Relaxed crystal structures

AmO (P63mc), relaxed in r2SCAN:
{"group": "P6_3mc", "cell": {"a": 3.871, "c": 6.155}, "sites": [["Am", "2b", "1/3", "2/3", 0], ["O", "2b", "1/3", "2/3", 0.3812]]}
